Relaxed surfaces of In11Te4P8 (P-42m)

Miller indices refer to the conventional cell with roughly a = 6.0 Å, c = 18.5 Å. A slab's termination, or an adsorbate's site, needn't be the most stable one. Unless it was free, the lattice is the bulk crystal's, which may come from another functional.

A (110) slab (33 In, 24 P and 12 Te atoms), relaxed in r2SCAN+rVV10 with the first 23 atoms held:
69
Lattice="8.4821 0 0 0 18.3102 0 0 0 25.2413" pbc="T T F"
Te 4.241 1.548 11.411
In 2.121 3.384 11.71
In 6.362 3.384 11.71
P 0 7.707 11.717
P 4.241 7.707 11.703
In 2.121 9.155 11.71
In 6.362 9.155 11.71
P 0 13.503 11.695
P 4.241 13.503 11.724
In 2.121 14.926 11.71
In 6.362 14.926 11.71
Te 0 1.548 12.008
In 4.241 0 13.83
P 2.135 4.808 13.83
P 6.347 4.808 13.83
In 0 6.255 13.83
In 4.241 6.284 13.83
P 2.113 10.603 13.83
P 6.369 10.603 13.83
In 4.241 12.026 13.83
In 0 12.055 13.83
Te 1.822 16.762 13.83
Te 6.66 16.762 13.83
Te 0 3.651 5.898
P 0 13.411 7.337
Te 4.241 1.4 7.427
P 0 7.526 7.366
P 4.241 7.512 7.371
P 4.241 13.419 7.371
In 1.862 2.799 7.756
In 6.62 2.799 7.756
In 2.12 8.712 8.005
In 6.362 8.712 8.005
In 2.109 14.634 7.997
In 6.374 14.634 7.997
In 0 0.661 9.166
In 0 12.076 9.519
In 4.241 12.085 9.539
P 2.104 4.7 9.574
P 6.379 4.7 9.574
In 0 6.184 9.563
In 4.241 6.152 9.553
P 2.124 10.653 9.642
P 6.358 10.653 9.642
Te 2.252 16.878 9.617
Te 6.231 16.878 9.617
Te 0 1.562 15.768
P 0 7.741 15.919
P 4.241 7.761 15.924
P 0 13.592 15.912
P 4.241 13.571 15.901
In 2.171 3.393 15.978
In 6.311 3.393 15.978
In 2.115 9.191 15.99
In 6.367 9.191 15.99
In 2.138 15.012 16.058
In 6.344 15.012 16.058
Te 4.241 1.479 16.266
In 0 5.84 17.572
In 4.241 5.87 17.586
In 0 11.689 17.578
In 4.241 11.675 17.581
In 0 17.802 17.664
P 2.126 4.632 18.214
P 6.356 4.632 18.214
P 2.117 10.476 18.216
P 6.365 10.476 18.216
Te 2.37 16.64 18.286
Te 6.112 16.64 18.286

A (103) slab (33 In, 24 P and 12 Te atoms), relaxed in r2SCAN+rVV10 with the first 23 atoms held:
69
Lattice="5.9978 0 0 0 25.6714 0 0 0 25.5006" pbc="T T F"
In 2.999 6.442 11.448
P 1.489 4.383 11.512
Te 1.711 8.951 11.515
P 1.504 0.21 11.623
In 2.999 2.292 11.574
P 1.504 21.706 11.739
In 2.999 23.794 11.681
Te 1.711 12.965 11.847
P 1.489 17.533 11.849
In 2.999 19.623 11.787
In 2.999 15.473 11.914
In 0 4.34 13.587
In 0 0.17 13.693
P 4.509 2.267 13.666
Te 4.287 11.159 13.685
In 0 8.856 13.82
In 0 21.692 13.82
P 4.493 23.772 13.769
In 0 17.542 13.947
P 4.493 19.611 13.871
Te 4.287 6.553 13.955
P 4.509 15.445 13.974
In 0 13.371 14.053
P 1.381 4.343 7.147
P 1.383 8.522 7.079
Te 1.592 13.122 7.136
P 1.354 0.205 7.281
Te 1.525 17.419 7.339
P 1.35 21.766 7.385
In 2.582 6.426 7.839
In 2.508 10.64 7.764
In 2.613 2.281 7.888
In 2.691 19.781 8.046
In 2.608 23.84 8.014
In 0.029 8.542 9.239
In 0.068 4.357 9.349
P 4.558 6.461 9.424
Te 4.286 15.366 9.379
In 0.041 0.213 9.487
P 4.538 2.302 9.519
In 0.109 13.207 9.467
In 0.045 21.716 9.603
P 4.543 23.802 9.628
In 0.076 17.539 9.685
P 4.555 19.626 9.743
Te 4.469 10.848 9.754
P 1.558 0.232 15.751
In 3.038 2.372 15.791
Te 1.585 4.718 15.831
P 1.541 21.702 15.876
In 3.029 23.804 15.903
P 1.542 17.522 15.988
In 3.038 19.621 16.016
Te 1.626 8.728 16.142
P 1.515 13.337 16.091
In 3.029 15.437 16.122
In 2.964 11.228 16.234
In 5.697 0.072 17.441
In 5.599 21.677 17.486
In 5.595 17.536 17.604
In 5.542 13.358 17.686
In 5.367 9.079 17.857
P 4.349 23.758 18.112
Te 4.418 2.374 18.232
P 4.358 19.626 18.216
P 4.346 15.471 18.313
Te 4.315 6.706 18.39
P 4.301 11.289 18.394
In 0.639 4.733 18.813

A (101) slab (44 In, 32 P and 16 Te atoms), relaxed in r2SCAN+rVV10:
92
Lattice="11.9955 0 0 0 19.2675 0 0 0 25.7395" pbc="T T F"
In 3.146 7.67 6.868
P 11.322 4.951 7.442
P 5.197 4.9 7.492
Te 1.822 16.14 7.677
Te 7.839 16.13 7.682
P 6.833 6.304 8.014
P 0.937 6.301 8.214
In 5.805 2.739 8.63
In 11.83 2.783 8.6
Te 4.56 0.197 8.683
Te 10.579 0.238 8.676
In 5.173 11.921 8.833
In 11.184 11.913 8.889
In 9.018 5.173 9.027
P 4.269 9.53 8.982
P 10.261 9.575 8.958
In 9.184 14.043 9.015
In 3.17 14.065 9.015
In 3.049 5.031 9.237
In 0.252 17.241 9.673
In 6.262 17.227 9.668
In 5.883 7.732 9.957
In 11.816 7.827 10.012
P 1.442 12.438 10.085
P 7.42 12.418 10.075
P 7.721 3.181 10.179
P 1.678 3.107 10.262
In 8.915 10.471 10.941
In 3.143 1.176 10.995
In 9.121 1.23 10.964
In 2.903 10.476 10.954
P 10.395 5.945 11.051
P 4.442 5.952 11.143
Te 4.45 15.567 11.121
Te 10.446 15.576 11.133
P 7.39 8.647 11.841
P 1.412 8.647 11.865
Te 1.738 18.211 11.928
Te 7.758 18.233 11.899
In 6 4.079 11.986
In 11.95 4.112 12.006
In 0.061 13.394 12.001
In 6.047 13.372 11.99
In 8.866 6.831 12.839
P 4.49 11.507 12.837
P 10.509 11.519 12.84
P 4.511 2.147 12.9
P 10.488 2.159 12.903
In 2.868 6.836 12.901
In 0.049 0.295 13.75
In 6.058 0.273 13.739
In 5.952 9.554 13.733
In 0.003 9.588 13.754
Te 1.76 14.7 13.841
Te 7.736 14.723 13.811
P 1.392 5.019 13.898
P 7.41 5.02 13.874
P 10.44 7.714 14.596
Te 4.449 17.358 14.606
Te 10.447 17.367 14.619
P 4.398 7.721 14.688
In 9.141 12.49 14.745
In 2.918 3.195 14.799
In 8.901 3.191 14.786
In 3.123 12.437 14.775
P 7.676 10.559 15.478
P 1.724 10.485 15.56
P 1.422 1.249 15.665
P 7.439 1.228 15.655
In 5.818 5.839 15.728
In 11.881 5.934 15.783
In 0.264 15.707 16.071
In 6.25 15.693 16.066
In 9.047 8.635 16.503
In 3.021 8.493 16.712
In 3.186 18.891 16.725
In 9.168 18.869 16.724
P 4.263 4.091 16.782
P 10.267 4.137 16.757
In 11.171 1.746 16.906
In 5.186 1.754 16.851
In 5.832 10.883 17.14
In 11.803 10.927 17.109
Te 4.581 13.428 17.064
Te 10.557 13.469 17.056
P 6.935 7.366 17.526
P 0.835 7.363 17.726
Te 1.842 16.803 18.057
Te 7.82 16.794 18.063
P 11.194 8.766 18.247
P 5.324 8.716 18.297
In 9.143 5.996 18.871

A (111) slab (33 In, 24 P and 12 Te atoms), relaxed in r2SCAN+rVV10 with the first 23 atoms held:
69
Lattice="8.4821 0 0 4.2411 18.7949 0 0 0 26.0289" pbc="T T F"
Te 8.482 17.978 11.302
P 2.128 8.416 11.57
P 6.354 8.416 11.57
In 4.241 9.83 11.898
In 8.482 9.802 11.891
Te 4.241 17.843 11.884
In 2.121 0.904 12.007
In 6.362 0.904 12.007
P 4.241 5.117 12.975
P 8.482 5.114 12.989
Te 6.063 14.416 12.96
Te 10.901 14.416 12.96
In 2.121 6.526 13.309
In 6.362 6.526 13.309
In 8.482 15.924 13.309
P 4.241 10.758 14.304
P 8.482 10.765 14.276
P 2.135 1.813 14.394
P 6.347 1.813 14.394
In 6.362 12.149 14.611
In 10.603 12.149 14.611
In 8.482 3.223 14.721
In 4.241 3.251 14.727
Te 4.241 0.743 6.714
Te 8.482 0.11 7.314
P 2.119 9.234 7.344
P 6.363 9.234 7.344
In 4.241 10.223 8.212
In 8.482 10.225 8.217
In 2.198 1.516 8.305
In 6.284 1.516 8.305
P 4.241 5.969 8.629
P 8.482 5.973 8.637
Te 6.626 15.415 8.676
Te 10.339 15.415 8.676
In 2.125 7.333 9.122
In 6.358 7.333 9.122
In 4.241 16.617 9.256
P 4.241 11.805 10.224
P 8.482 11.794 10.24
P 2.12 2.842 10.383
P 6.362 2.842 10.383
In 6.369 13.226 10.351
In 10.595 13.226 10.351
In 4.241 4.373 10.504
In 8.482 4.377 10.509
P 2.119 7.542 15.657
P 6.363 7.542 15.657
Te 4.241 16.85 15.653
Te 8.482 16.859 15.966
In 4.241 8.92 16.091
In 8.482 8.933 16.072
In 6.295 18.668 16.103
In 10.669 18.668 16.103
P 8.482 4.197 17.147
Te 6.491 13.413 17.143
Te 10.474 13.413 17.143
P 4.241 4.211 17.156
In 2.115 5.62 17.271
In 6.367 5.62 17.271
In 4.241 1.911 18.218
In 8.482 1.91 18.238
In 6.359 10.884 18.227
In 10.605 10.884 18.227
In 4.241 15.198 18.373
P 2.122 0.604 18.574
P 6.36 0.604 18.574
P 4.241 9.534 18.573
P 8.482 9.527 18.551

A (102) slab (33 In, 24 P and 12 Te atoms), relaxed in r2SCAN+rVV10 with the first 29 atoms held:
69
Lattice="5.9978 0 0 0 21.8896 0 0 0 29.1616" pbc="T T F"
In 2.999 18.147 11.533
P 4.493 4.758 11.731
Te 1.711 15.673 11.958
In 0 2.728 12.187
Te 1.711 11.672 12.416
P 4.493 0.698 12.643
In 2.999 9.199 12.841
In 0 20.573 13.122
P 1.489 7.192 13.307
P 4.509 18.521 13.559
In 2.999 5.153 13.776
In 0 16.503 14.041
Te 4.287 14.261 14.113
P 1.504 3.12 14.231
In 2.999 1.084 14.695
In 0 12.029 14.695
P 1.504 20.938 15.16
In 0 7.555 15.35
Te 4.287 9.797 15.278
In 2.999 18.905 15.615
P 4.509 5.537 15.832
P 1.489 16.867 16.084
In 0 3.486 16.269
In 2.999 14.86 16.55
P 4.493 1.471 16.748
Te 1.711 12.387 16.975
In 0 21.331 17.204
Te 1.711 8.385 17.433
P 4.493 19.3 17.66
Te 1.685 14.89 7.327
P 4.268 4.033 7.488
In 5.165 6.382 7.92
P 1.539 10.273 8.08
In 2.578 12.523 8.34
P 4.332 21.86 8.33
In 5.557 2.183 8.542
In 3.148 8.356 8.74
Te 4.339 17.671 9.03
P 1.429 6.45 9.215
In 5.717 20.098 9.379
In 2.917 4.398 9.637
In 0.101 15.412 9.554
P 1.5 2.332 10.158
In 0.166 10.679 10.205
Te 4.563 13.062 10.242
In 3.058 0.329 10.539
P 4.541 8.828 10.887
P 1.547 20.19 11.082
In 0.003 6.771 11.295
In 3.048 5.956 17.893
In 0.068 17.395 18.226
P 1.594 3.896 18.265
P 4.544 15.27 18.532
In 3.036 1.803 18.853
Te 4.481 10.856 19.05
In 5.996 13.274 19.118
P 1.535 21.697 19.221
In 0.106 8.618 19.823
In 3.009 19.602 19.87
In 5.766 3.904 19.97
In 2.583 15.684 20.155
Te 4.406 6.383 20.354
P 1.247 17.79 20.424
In 5.531 21.846 20.827
In 2.486 11.461 20.932
P 4.345 2.217 21.028
P 1.386 13.66 21.21
P 4.767 19.708 21.636
Te 1.649 9.113 22.052

A (213) slab (55 In, 40 P and 20 Te atoms), relaxed in r2SCAN+rVV10 with the first 46 atoms held:
115
Lattice="13.4114 0 0 -2.6823 20.0003 0 0 0 25.909" pbc="T T F"
In 2.682 7.954 10.97
P 4.699 9.522 10.999
In 0 11.149 11.031
In 5.365 4.317 11.104
P 2.018 12.722 11.075
In 10.729 14.317 11.104
P -0.673 15.915 11.141
In 8.047 0.679 11.238
Te 7.66 6.042 11.182
In 8.047 17.484 11.177
P 10.045 19.104 11.192
Te 9.964 2.744 11.372
Te 0.765 3.055 12.081
Te 11.116 6.505 12.236
In 6.706 8.494 12.198
P 8.713 10.073 12.252
In 4.023 11.662 12.271
P 6.028 13.26 12.298
In 1.341 14.856 12.332
P 3.355 16.449 12.357
In -1.341 18.051 12.393
P 0.684 19.648 12.429
In 12.07 1.219 12.465
In 10.729 9.033 13.426
P -0.666 10.601 13.454
In 8.047 12.228 13.487
P 10.065 13.801 13.53
P 7.362 0.183 13.648
In 0 5.396 13.56
Te 2.295 7.121 13.637
In 5.365 15.396 13.56
P 7.374 16.994 13.597
In 2.682 18.564 13.632
In 2.682 1.758 13.693
Te 4.6 3.823 13.828
Te 8.812 4.135 14.537
Te 5.752 7.584 14.692
In 1.341 9.573 14.654
P 3.348 11.152 14.707
In -1.341 12.741 14.726
P 0.664 14.339 14.754
In 9.388 15.936 14.787
P -2.009 17.529 14.812
In 6.706 19.13 14.849
P 11.414 0.727 14.884
In 6.706 2.298 14.921
P 6.248 8.07 7.155
P 3.485 11.319 7.229
Te 11.417 1.037 7.255
Te 8.389 4.341 7.284
P 0.898 14.548 7.266
P -1.842 17.637 7.34
In 4.064 7.224 7.822
In 2.205 9.36 7.936
In 7.426 18.7 8.002
In 9.433 16.682 8.064
In 8.143 6.893 8.345
P 10.115 8.492 8.334
In -0.739 13.213 8.291
In 5.52 10.225 8.417
P 7.484 11.796 8.444
P 4.779 14.963 8.506
In 10.603 3.442 8.598
In 2.835 13.344 8.624
P 2.109 18.13 8.57
Te -0.458 4.883 8.712
In 0.09 16.606 8.707
In -2.529 19.685 8.726
Te 2.027 1.662 8.821
In 11.952 7.314 9.537
Te 6.091 1.987 9.707
In 9.174 10.409 9.658
Te 3.125 5.361 9.794
In 6.546 13.712 9.782
In 3.903 16.889 9.839
In 3.975 0.052 9.923
P 0.579 8.943 9.872
P 11.286 12.09 9.943
P 8.661 15.287 10.01
P 5.964 18.538 10.067
P 7.295 11.752 15.855
In 7.933 6.405 16.023
In 5.311 10.138 15.994
In 2.598 13.303 16.05
P 4.752 14.738 16.035
In 10.727 19.613 16.037
P 1.935 1.287 16.1
In -0.043 16.37 16.055
P 1.994 18 16.1
In 10.888 2.794 16.245
Te 10.271 8.076 16.217
Te 12.684 5 16.273
In 9.322 10.617 16.607
In 4.269 17.065 16.75
In 4.144 0.345 16.791
P 11.259 12.123 17.147
P 8.716 15.461 17.31
P 5.99 18.801 17.342
P 6.055 1.845 17.362
Te 0.789 8.88 17.364
In 0.755 2.961 17.679
In 6.49 13.518 17.714
In 0.22 11.506 17.848
In 11.02 14.568 17.816
In 5.001 4.05 17.947
In 8.313 17.922 17.885
P 1.402 13.607 18.441
P -0.069 15.288 18.442
Te 6.747 6.093 18.533
P 9.988 19.728 18.487
In 8.706 1.364 18.597
P 11.938 1.807 18.571
Te 4.911 10.885 18.653
In 3.712 8.109 18.839
Te 2.583 4.565 19.067

A (101) slab (22 In, 16 P and 8 Te atoms), relaxed in r2SCAN+rVV10 with the first 19 atoms held:
46
Lattice="5.9978 0 0 0 19.2675 0 0 0 27.847" pbc="T T F"
In 2.999 4.966 12.127
P 4.509 9.561 12.065
P 4.509 0.371 12.189
Te 1.711 12.728 12.87
In 0 7.694 13.021
P 1.504 3.122 13.106
In 0 17.816 13.181
Te 4.287 15.67 13.833
In 2.999 10.45 13.924
P 4.493 5.874 14.008
In 2.999 1.277 14.075
P 1.489 8.634 14.896
In 0 4.033 14.977
In 0 13.666 14.977
P 1.489 18.699 15.059
P 4.493 2.191 15.947
In 2.999 6.788 15.88
In 2.999 16.882 16.031
Te 4.287 11.663 16.121
Te 1.414 14.428 7.047
In 5.636 1.004 7.358
Te 4.258 17.625 8.047
In 2.431 12.601 8.78
In 3.585 2.494 8.948
In 5.986 15.705 9.041
P 1.334 10.376 9.096
P 1.403 1.229 9.402
P 4.641 4.323 10.303
In 2.977 18.7 10.323
Te 4.421 13.666 10.425
In 2.53 8.769 10.644
In 5.967 11.376 11.002
P 1.325 6.665 11.11
In 5.975 2.341 11.219
Te 1.581 16.413 11.297
In 5.679 9.244 16.491
In 5.908 0.188 16.884
P 1.474 4.972 16.878
Te 0.664 15.529 17.3
In 2.892 3.001 17.767
P 4.861 17.276 17.787
P 4.214 7.863 17.931
In 5.498 5.749 18.238
P 1.638 0.961 18.757
In 5.937 2.479 19.442
P 4.231 4.144 19.75

A (101) slab (33 In, 24 P and 12 Te atoms), relaxed in r2SCAN+rVV10 with the first 19 atoms held:
69
Lattice="5.9978 0 0 0 19.2675 0 0 0 33.5467" pbc="T T F"
P 1.489 8.634 14.896
In 0 4.033 14.977
In 0 13.666 14.977
P 1.489 18.699 15.059
P 4.493 2.191 15.947
In 2.999 6.788 15.88
In 2.999 16.882 16.031
Te 4.287 11.663 16.121
P 1.504 4.944 16.848
In 0 9.517 16.774
In 0 0.371 16.934
Te 1.711 14.605 17.085
In 2.999 3.099 17.827
P 4.509 7.694 17.765
P 4.509 17.772 17.889
Te 1.711 10.861 18.57
In 0 5.827 18.721
P 1.504 1.255 18.806
In 0 15.949 18.88
Te 1.462 14.436 7.075
In 5.608 1.006 7.445
Te 4.31 17.598 8.045
In 2.433 12.596 8.822
In 3.576 2.507 9.018
In 0.008 15.661 9.072
P 1.353 10.38 9.153
P 1.419 1.218 9.424
P 4.707 4.32 10.291
In 3 18.674 10.302
Te 4.431 13.66 10.46
In 2.594 8.785 10.695
P 1.356 6.656 10.989
In 5.946 11.338 11.049
In 0.033 2.361 11.278
Te 1.609 16.42 11.318
In 3.022 5.016 12.061
P 4.543 9.531 12.147
P 4.512 0.374 12.169
Te 1.661 12.707 12.905
In 0.09 7.564 12.991
P 1.554 3.157 13.161
In 0 17.845 13.158
Te 4.323 15.657 13.865
P 4.488 5.867 14.034
In 3.001 10.445 13.969
In 3.01 1.276 14.055
In 3.072 8.739 19.621
P 4.469 4.046 19.705
In 3.041 18.725 19.756
Te 4.465 13.791 19.943
P 1.541 6.849 20.528
In 0.009 2.22 20.607
P 1.601 16.878 20.638
In 0.705 12.121 21.356
P 4.556 0.381 21.586
In 3.01 5.046 21.584
Te 4.373 9.889 21.842
In 3.053 15.226 22.025
In 5.703 7.509 22.108
P 1.534 3.146 22.476
In 0.088 17.754 22.472
In 2.994 1.234 23.425
P 4.318 6.036 23.575
Te 0.707 14.328 23.654
P 4.827 15.984 23.752
In 5.578 3.922 23.867
P 1.793 18.452 24.384
In 0.046 0.646 25.076
P 4.349 2.326 25.405
